Relaxed structures from a DFT study of Pt on Ge's site at the perfect screw dislocation in Ge (Fd-3m)

They can include metastable forms and reference structures, such as a clean host or a free molecule. Learned potentials proposed many of the starting structures, and made any amorphous part.

The defect in the dipole's cell (Ge575Pt, charge -1, net moment 1 μB), relaxed in r2SCAN:
576
Lattice="21.2816 -19.7002 2.0054 20.7081 19.7002 -2.014 0 0 16.0607" pbc="T T T"
Ge 30.175 10.254 -1.016
Ge 27.84 9.483 -0.79
Ge 13.867 6.907 -0.654
Ge 13.869 9.366 -0.718
Ge 25.519 6.222 -0.593
Ge 16.187 10.209 -0.583
Ge 23.177 10.284 -0.576
Ge 25.488 13.589 -0.615
Ge 18.555 6.139 -0.488
Ge 20.87 6.984 -0.482
Ge 20.857 9.443 -0.528
Ge 16.183 12.671 -0.549
Ge 23.167 12.746 -0.521
Ge 18.499 13.51 -0.476
Ge 18.59 3.682 -0.339
Ge 18.473 15.969 -0.34
Ge 20.78 16.821 -0.319
Ge 20.713 19.278 -0.061
Ge 16.451 0.381 -0.024
Ge 23.349 0.444 -0.025
Ge 40.806 0.405 -0.002
Ge 14.193 -0.473 0.055
Ge 5.836 0.472 0.084
Ge 30.097 0.585 0.174
Ge 25.771 -3.636 0.444
Ge 14.118 -2.936 0.378
Ge 5.713 2.921 0.374
Ge 36.065 3.624 0.382
Ge 33.751 2.754 0.496
Ge 28.079 -2.756 0.608
Ge 8.046 3.673 0.633
Ge 11.828 -6.294 0.744
Ge 11.839 -3.874 0.668
Ge 8.044 6.153 0.739
Ge 30.445 -6.938 0.907
Ge 31.36 6.98 0.859
Ge 31.365 9.438 0.94
Ge 30.455 -9.414 0.971
Ge 10.355 9.428 1.021
Ge 9.474 -6.986 1.076
Ge 10.358 6.958 1.098
Ge 32.767 -6.15 1.236
Ge 29.011 6.29 1.188
Ge 12.693 10.202 1.241
Ge 32.756 -3.669 1.342
Ge 29.003 3.877 1.253
Ge 26.678 10.286 1.273
Ge 26.675 12.755 1.339
Ge 7.064 -2.775 1.436
Ge 12.754 2.8 1.41
Ge 15.051 6.108 1.402
Ge 24.362 7.005 1.446
Ge 17.361 9.404 1.441
Ge 24.351 9.466 1.414
Ge 15.007 13.489 1.446
Ge 26.707 2.999 1.517
Ge 22.044 6.167 1.532
Ge 17.372 6.944 1.493
Ge 19.679 10.244 1.48
Ge 19.667 12.703 1.525
Ge 21.981 13.545 1.512
Ge 4.75 -3.642 1.557
Ge 35.094 -2.931 1.587
Ge 15.073 3.647 1.555
Ge 10.755 -0.567 1.677
Ge 19.767 2.858 1.704
Ge 22.074 3.708 1.676
Ge 21.948 16.003 1.658
Ge 34.963 -0.482 1.867
Ge 17.548 -0.451 2.043
Ge 2.288 0.439 1.984
Ge 12.972 0.371 1.969
Ge 19.85 0.405 1.992
Ge 37.286 0.376 1.977
Ge 26.788 0.593 1.968
Ge 24.515 -0.352 2.055
Ge 6.974 -0.34 2.114
Ge 20.036 -16.839 2.268
Ge 22.342 -15.983 2.294
Ge 22.282 -3.67 2.329
Ge 17.601 -2.908 2.287
Ge 37.248 2.825 2.341
Ge 22.32 -13.524 2.433
Ge 19.969 -6.988 2.448
Ge 15.293 -3.752 2.387
Ge 24.601 -2.81 2.404
Ge 4.542 3.742 2.388
Ge 17.655 -12.762 2.471
Ge 24.634 -12.68 2.515
Ge 17.651 -10.298 2.527
Ge 19.97 -9.451 2.488
Ge 15.304 -6.209 2.524
Ge 22.286 -6.135 2.466
Ge 15.334 -13.607 2.558
Ge 24.635 -10.219 2.553
Ge 26.957 -6.911 2.645
Ge 10.626 -2.893 2.615
Ge 32.526 3.612 2.627
Ge 12.989 -9.492 2.728
Ge 26.95 -9.371 2.7
Ge 12.992 -7.042 2.738
Ge 29.26 -3.565 2.789
Ge 29.965 0.497 2.766
Ge 9.2 3.008 2.767
Ge 32.535 6.087 2.783
Ge 29.276 -6.071 2.854
Ge 9.103 0.598 3.049
Ge 30.175 10.261 3.006
Ge 30.182 2.91 3.145
Ge 33.972 -7.043 3.24
Ge 8.3 -6.132 3.156
Ge 11.548 6.117 3.176
Ge 8.316 -3.657 3.279
Ge 11.552 3.646 3.319
Ge 27.848 7.01 3.263
Ge 13.861 9.402 3.301
Ge 27.845 9.472 3.258
Ge 31.605 -2.875 3.375
Ge 13.872 6.935 3.366
Ge 16.187 10.218 3.433
Ge 23.173 10.274 3.437
Ge 25.483 13.575 3.387
Ge 18.547 6.131 3.524
Ge 25.527 6.188 3.453
Ge 20.864 6.975 3.529
Ge 20.853 9.435 3.485
Ge 16.177 12.677 3.465
Ge 23.164 12.735 3.49
Ge 18.493 13.518 3.541
Ge 36.273 -3.752 3.588
Ge 3.544 -2.838 3.626
Ge 16.266 2.819 3.622
Ge 25.556 3.726 3.57
Ge 38.582 -2.91 3.689
Ge 23.245 2.889 3.706
Ge 18.578 3.671 3.67
Ge 18.466 15.978 3.678
Ge 20.773 16.826 3.702
Pt 27.965 -0.384 3.848
Ge 38.523 -0.452 3.927
Ge 3.378 -0.393 3.981
Ge 21.018 -0.42 4.026
Ge 16.313 0.372 3.995
Ge 23.305 0.434 4.006
Ge 33.917 0.367 3.997
Ge 40.827 0.401 3.983
Ge 20.691 19.281 3.98
Ge 13.993 -0.488 4.104
Ge 5.636 0.459 4.065
Ge 23.519 -16.807 4.273
Ge 18.855 -16.028 4.31
Ge 18.77 -3.73 4.311
Ge 21.077 -2.876 4.294
Ge 31.665 -0.537 4.273
Ge 18.791 -6.189 4.447
Ge 14.114 -2.938 4.392
Ge 5.711 2.923 4.391
Ge 36.055 3.642 4.412
Ge 18.831 -13.566 4.457
Ge 25.806 -13.501 4.525
Ge 21.147 -12.718 4.451
Ge 21.143 -10.256 4.498
Ge 23.462 -9.41 4.545
Ge 16.476 -7.031 4.519
Ge 23.463 -6.945 4.501
Ge 25.815 -3.621 4.474
Ge 33.735 2.796 4.548
Ge 14.156 -12.798 4.614
Ge 16.476 -9.492 4.551
Ge 25.783 -6.094 4.61
Ge 11.781 -3.688 4.644
Ge 28.127 -12.684 4.703
Ge 14.16 -10.339 4.685
Ge 28.128 -10.226 4.722
Ge 11.782 -6.168 4.746
Ge 28.109 -2.661 4.728
Ge 7.99 3.86 4.689
Ge 8 6.28 4.771
Ge 30.457 -6.976 4.912
Ge 31.346 6.927 4.861
Ge 31.351 9.398 4.947
Ge 30.455 -9.439 4.977
Ge 10.362 9.431 5.038
Ge 9.467 -6.971 5.104
Ge 10.355 6.97 5.107
Ge 32.814 -6.289 5.236
Ge 29.034 6.099 5.207
Ge 32.821 -3.869 5.307
Ge 29.035 3.604 5.279
Ge 12.692 10.212 5.287
Ge 26.66 10.309 5.285
Ge 7.075 -2.818 5.417
Ge 15.049 6.092 5.414
Ge 24.345 9.466 5.43
Ge 26.658 12.766 5.358
Ge 12.764 2.762 5.456
Ge 26.727 2.783 5.543
Ge 22.034 6.168 5.547
Ge 17.369 6.938 5.508
Ge 24.351 7.004 5.46
Ge 17.36 9.401 5.455
Ge 19.68 10.243 5.493
Ge 19.671 12.704 5.535
Ge 15.011 13.487 5.47
Ge 21.989 13.549 5.523
Ge 4.755 -3.664 5.558
Ge 35.1 -2.939 5.599
Ge 15.081 3.624 5.573
Ge 9.072 0.551 5.692
Ge 19.755 2.858 5.715
Ge 22.062 3.709 5.685
Ge 21.959 16.01 5.668
Ge 26.785 0.28 5.828
Ge 35.155 -0.476 5.908
Ge 17.541 -0.456 6.007
Ge 6.856 -0.389 5.978
Ge 19.826 0.402 5.976
Ge 37.42 0.374 5.994
Ge 24.45 -0.414 6.057
Ge 12.855 0.326 6.132
Ge 2.284 0.436 6.051
Ge 20.04 -16.845 6.276
Ge 22.347 -15.995 6.304
Ge 22.238 -3.705 6.341
Ge 17.59 -2.912 6.291
Ge 37.266 2.819 6.346
Ge 22.323 -13.535 6.446
Ge 15.284 -3.762 6.405
Ge 24.543 -2.859 6.394
Ge 4.538 3.74 6.401
Ge 17.652 -12.758 6.489
Ge 24.638 -12.692 6.529
Ge 17.647 -10.299 6.544
Ge 19.963 -9.458 6.505
Ge 19.954 -7.001 6.466
Ge 15.299 -6.221 6.531
Ge 22.267 -6.159 6.481
Ge 15.333 -13.598 6.586
Ge 24.631 -10.234 6.567
Ge 9.201 2.874 6.634
Ge 12.973 -9.506 6.712
Ge 26.956 -9.421 6.709
Ge 12.976 -7.043 6.702
Ge 26.952 -6.958 6.653
Ge 29.282 -3.716 6.742
Ge 32.495 3.625 6.686
Ge 10.628 -3.021 6.778
Ge 32.517 6.1 6.811
Ge 29.282 -6.168 6.872
Ge 31.689 -0.624 6.928
Ge 30.17 10.24 7.012
Ge 10.727 -0.612 7.065
Ge 8.278 -6.129 7.182
Ge 31.62 -3.035 7.242
Ge 11.527 6.11 7.186
Ge 27.837 7.001 7.216
Ge 27.838 9.458 7.235
Ge 33.973 -7.032 7.303
Ge 8.277 -3.659 7.328
Ge 30.178 2.853 7.333
Ge 11.512 3.636 7.304
Ge 13.87 9.363 7.311
Ge 25.531 6.148 7.435
Ge 13.867 6.904 7.376
Ge 16.187 10.208 7.448
Ge 25.487 13.59 7.414
Ge 18.553 6.139 7.542
Ge 20.868 6.983 7.546
Ge 20.855 9.443 7.503
Ge 23.175 10.284 7.452
Ge 16.184 12.669 7.48
Ge 23.166 12.746 7.509
Ge 36.275 -3.755 7.6
Ge 3.565 -2.841 7.631
Ge 16.281 2.827 7.649
Ge 25.553 3.672 7.553
Ge 18.499 13.509 7.554
Ge 38.579 -2.909 7.715
Ge 23.229 2.878 7.709
Ge 18.587 3.681 7.689
Ge 18.475 15.968 7.689
Ge 20.781 16.824 7.711
Ge 33.824 0.314 7.865
Ge 38.524 -0.455 7.988
Ge 3.518 -0.392 8.002
Ge 20.957 -0.428 8.033
Ge 27.808 -0.424 8.017
Ge 16.45 0.38 8.003
Ge 23.246 0.426 7.997
Ge 40.807 0.405 8.023
Ge 20.714 19.279 7.965
Ge 14.191 -0.473 8.084
Ge 5.837 0.471 8.114
Ge 23.512 -16.806 8.299
Ge 18.864 -16.024 8.32
Ge 18.753 -3.73 8.325
Ge 21.057 -2.881 8.306
Ge 30.026 0.533 8.289
Ge 14.116 -2.939 8.408
Ge 5.713 2.92 8.405
Ge 36.063 3.62 8.416
Ge 18.835 -13.566 8.468
Ge 25.807 -13.502 8.549
Ge 21.149 -12.722 8.462
Ge 21.14 -10.264 8.511
Ge 16.462 -7.033 8.537
Ge 23.45 -6.964 8.512
Ge 18.777 -6.19 8.461
Ge 25.752 -3.668 8.463
Ge 33.748 2.752 8.533
Ge 14.141 -12.781 8.634
Ge 16.468 -9.493 8.567
Ge 23.457 -9.422 8.559
Ge 25.769 -6.128 8.614
Ge 28.079 -2.834 8.632
Ge 14.141 -10.313 8.7
Ge 11.837 -3.879 8.697
Ge 8.046 3.67 8.664
Ge 28.121 -12.667 8.771
Ge 28.126 -10.215 8.77
Ge 11.825 -6.3 8.774
Ge 8.045 6.149 8.772
Ge 30.467 -6.993 8.937
Ge 31.346 6.963 8.89
Ge 30.466 -9.453 9.006
Ge 31.356 9.425 8.969
Ge 9.471 -6.997 9.105
Ge 10.361 6.949 9.135
Ge 10.36 9.414 9.062
Ge 28.993 6.264 9.219
Ge 32.78 -6.176 9.266
Ge 28.982 3.842 9.285
Ge 12.697 10.192 9.274
Ge 26.678 10.282 9.294
Ge 32.781 -3.698 9.36
Ge 12.754 2.8 9.442
Ge 15.05 6.108 9.434
Ge 24.353 9.456 9.433
Ge 26.674 12.752 9.364
Ge 7.064 -2.775 9.466
Ge 17.371 6.944 9.524
Ge 24.364 6.99 9.456
Ge 17.36 9.404 9.473
Ge 19.678 10.245 9.511
Ge 15.011 13.484 9.478
Ge 21.979 13.549 9.54
Ge 4.749 -3.642 9.587
Ge 35.109 -2.938 9.617
Ge 26.703 2.9 9.591
Ge 15.073 3.646 9.587
Ge 22.042 6.164 9.559
Ge 19.666 12.704 9.556
Ge 10.758 -0.568 9.708
Ge 19.761 2.855 9.733
Ge 22.068 3.705 9.702
Ge 21.947 16.006 9.688
Ge 34.986 -0.486 9.888
Ge 26.63 0.438 9.944
Ge 24.369 -0.402 10.049
Ge 2.289 0.44 10.013
Ge 12.976 0.371 10.001
Ge 19.826 0.402 10.031
Ge 37.303 0.374 10.001
Ge 17.531 -0.454 10.08
Ge 6.974 -0.34 10.145
Ge 20.036 -16.84 10.296
Ge 22.342 -15.984 10.323
Ge 22.236 -3.7 10.35
Ge 17.593 -2.912 10.319
Ge 15.286 -3.756 10.419
Ge 24.543 -2.849 10.4
Ge 37.254 2.823 10.371
Ge 4.542 3.742 10.419
Ge 22.318 -13.526 10.463
Ge 17.651 -12.767 10.501
Ge 24.633 -12.685 10.545
Ge 19.963 -9.462 10.517
Ge 19.953 -7.002 10.477
Ge 22.268 -6.157 10.492
Ge 15.33 -13.611 10.588
Ge 17.645 -10.305 10.557
Ge 24.632 -10.224 10.583
Ge 15.299 -6.214 10.556
Ge 10.628 -2.895 10.644
Ge 26.949 -9.38 10.729
Ge 26.955 -6.923 10.67
Ge 32.543 3.638 10.667
Ge 12.982 -9.5 10.759
Ge 12.986 -7.049 10.769
Ge 29.308 -3.66 10.761
Ge 9.201 3.007 10.798
Ge 32.542 6.107 10.817
Ge 29.294 -6.131 10.871
Ge 30.094 0.584 10.929
Ge 30.175 10.265 11.035
Ge 9.104 0.596 11.081
Ge 8.3 -6.134 11.184
Ge 30.192 2.996 11.207
Ge 11.548 6.116 11.214
Ge 33.98 -7.054 11.273
Ge 8.316 -3.659 11.308
Ge 27.842 7.023 11.287
Ge 13.862 9.401 11.337
Ge 27.843 9.481 11.283
Ge 31.628 -2.906 11.384
Ge 11.553 3.644 11.354
Ge 13.872 6.934 11.4
Ge 25.484 13.575 11.414
Ge 25.522 6.199 11.47
Ge 20.854 9.435 11.513
Ge 16.188 10.217 11.465
Ge 23.173 10.276 11.456
Ge 16.177 12.676 11.499
Ge 23.165 12.736 11.514
Ge 36.28 -3.757 11.62
Ge 25.539 3.741 11.589
Ge 18.548 6.131 11.555
Ge 20.865 6.975 11.558
Ge 18.493 13.518 11.573
Ge 38.588 -2.911 11.721
Ge 3.544 -2.837 11.656
Ge 16.266 2.818 11.654
Ge 23.235 2.892 11.733
Ge 18.579 3.671 11.702
Ge 18.467 15.978 11.712
Ge 20.773 16.827 11.734
Ge 27.972 -0.342 11.893
Ge 38.535 -0.453 11.955
Ge 3.377 -0.392 12.011
Ge 16.314 0.373 12.037
Ge 23.284 0.439 12.04
Ge 33.973 0.372 12.019
Ge 40.836 0.403 12.012
Ge 20.691 19.281 12.014
Ge 13.993 -0.488 12.14
Ge 21.004 -0.42 12.065
Ge 5.636 0.46 12.096
Ge 23.519 -16.807 12.303
Ge 18.859 -16.027 12.34
Ge 18.768 -3.729 12.344
Ge 21.074 -2.875 12.326
Ge 31.762 -0.578 12.286
Ge 14.116 -2.937 12.425
Ge 5.711 2.924 12.422
Ge 36.067 3.646 12.443
Ge 18.831 -13.566 12.487
Ge 21.148 -12.719 12.482
Ge 21.141 -10.257 12.528
Ge 23.455 -6.95 12.527
Ge 18.791 -6.188 12.478
Ge 25.747 -3.635 12.477
Ge 25.806 -13.501 12.556
Ge 14.163 -12.789 12.645
Ge 16.478 -9.488 12.581
Ge 23.46 -9.413 12.575
Ge 16.476 -7.028 12.551
Ge 25.775 -6.103 12.63
Ge 28.064 -2.772 12.605
Ge 33.749 2.802 12.579
Ge 28.127 -12.684 12.734
Ge 14.163 -10.332 12.716
Ge 11.782 -3.687 12.676
Ge 7.991 3.861 12.72
Ge 28.128 -10.226 12.754
Ge 11.782 -6.167 12.776
Ge 8 6.282 12.802
Ge 30.462 -6.979 12.95
Ge 31.358 6.955 12.894
Ge 30.456 -9.441 13.013
Ge 31.358 9.42 12.978
Ge 9.467 -6.969 13.133
Ge 10.353 6.976 13.142
Ge 10.358 9.441 13.076
Ge 29.038 6.163 13.241
Ge 32.82 -6.295 13.266
Ge 32.827 -3.876 13.342
Ge 29.041 3.691 13.326
Ge 12.69 10.218 13.32
Ge 26.66 10.316 13.313
Ge 7.075 -2.817 13.446
Ge 15.05 6.093 13.446
Ge 26.658 12.771 13.387
Ge 12.765 2.761 13.489
Ge 17.371 6.938 13.539
Ge 24.345 7.026 13.477
Ge 17.362 9.401 13.486
Ge 24.342 9.481 13.451
Ge 19.682 10.243 13.523
Ge 15.009 13.49 13.504
Ge 4.756 -3.663 13.587
Ge 35.107 -2.938 13.628
Ge 26.711 2.932 13.598
Ge 15.082 3.625 13.606
Ge 22.036 6.173 13.576
Ge 19.672 12.704 13.566
Ge 21.991 13.546 13.552
Ge 9.071 0.551 13.723
Ge 19.759 2.86 13.747
Ge 22.064 3.713 13.718
Ge 21.96 16.008 13.698
Ge 35.187 -0.474 13.938
Ge 26.838 0.488 13.91
Ge 17.553 -0.453 14.049
Ge 6.855 -0.389 14.008
Ge 24.524 -0.376 14.047
Ge 19.843 0.406 14.026
Ge 37.444 0.376 14.025
Ge 2.285 0.437 14.083
Ge 12.854 0.327 14.166
Ge 20.044 -16.843 14.307
Ge 22.35 -15.992 14.335
Ge 17.598 -2.908 14.328
Ge 15.29 -3.756 14.439
Ge 22.259 -3.679 14.371
Ge 24.572 -2.823 14.432
Ge 37.275 2.821 14.378
Ge 4.539 3.743 14.432
Ge 22.326 -13.531 14.477
Ge 17.658 -12.752 14.52
Ge 19.971 -9.448 14.536
Ge 19.966 -6.988 14.496
Ge 22.282 -6.14 14.511
Ge 15.34 -13.593 14.616
Ge 24.641 -12.686 14.56
Ge 17.653 -10.292 14.574
Ge 24.633 -10.226 14.598
Ge 15.305 -6.215 14.563
Ge 12.98 -9.493 14.743
Ge 26.958 -9.408 14.737
Ge 12.982 -7.033 14.733
Ge 26.951 -6.94 14.68
Ge 9.201 2.875 14.665
Ge 32.511 3.648 14.708
Ge 29.258 -3.637 14.754
Ge 10.628 -3.019 14.809
Ge 32.531 6.12 14.84
Ge 29.27 -6.112 14.879
Ge 31.724 -0.607 14.901
Ge 10.725 -0.611 15.097
Ge 8.279 -6.126 15.211
Ge 11.528 6.112 15.216
Ge 33.967 -7.025 15.342
Ge 31.618 -3.009 15.257
Ge 30.195 2.905 15.343
Ge 11.512 3.638 15.334
Ge 27.839 7.035 15.257
Ge 8.277 -3.657 15.358
Ge 36.27 -3.753 15.636
Ge 25.53 3.778 15.585
Ge 38.576 -2.908 15.748
Ge 3.566 -2.842 15.661
Ge 16.284 2.827 15.679
Ge 23.241 2.898 15.742
Ge 33.841 0.32 15.882
Ge 38.523 -0.455 16.028
Ge 3.517 -0.393 16.034
Ge 27.858 -0.328 16.049
Ge 21.029 -0.41 16.069
Ge 23.513 -16.804 16.33
Ge 21.088 -2.865 16.346
Ge 18.87 -16.019 16.351
Ge 18.776 -3.716 16.359
Ge 18.84 -13.561 16.499
Ge 21.154 -12.715 16.493
Ge 21.147 -10.255 16.541
Ge 23.461 -6.947 16.544
Ge 18.791 -6.177 16.493
Ge 25.809 -13.497 16.58
Ge 16.478 -9.482 16.597
Ge 23.463 -9.409 16.589
Ge 16.474 -7.022 16.568
Ge 25.78 -6.103 16.647
Ge 14.152 -12.768 16.663
Ge 14.151 -10.3 16.729
Ge 28.122 -12.659 16.801
Ge 28.124 -10.203 16.799
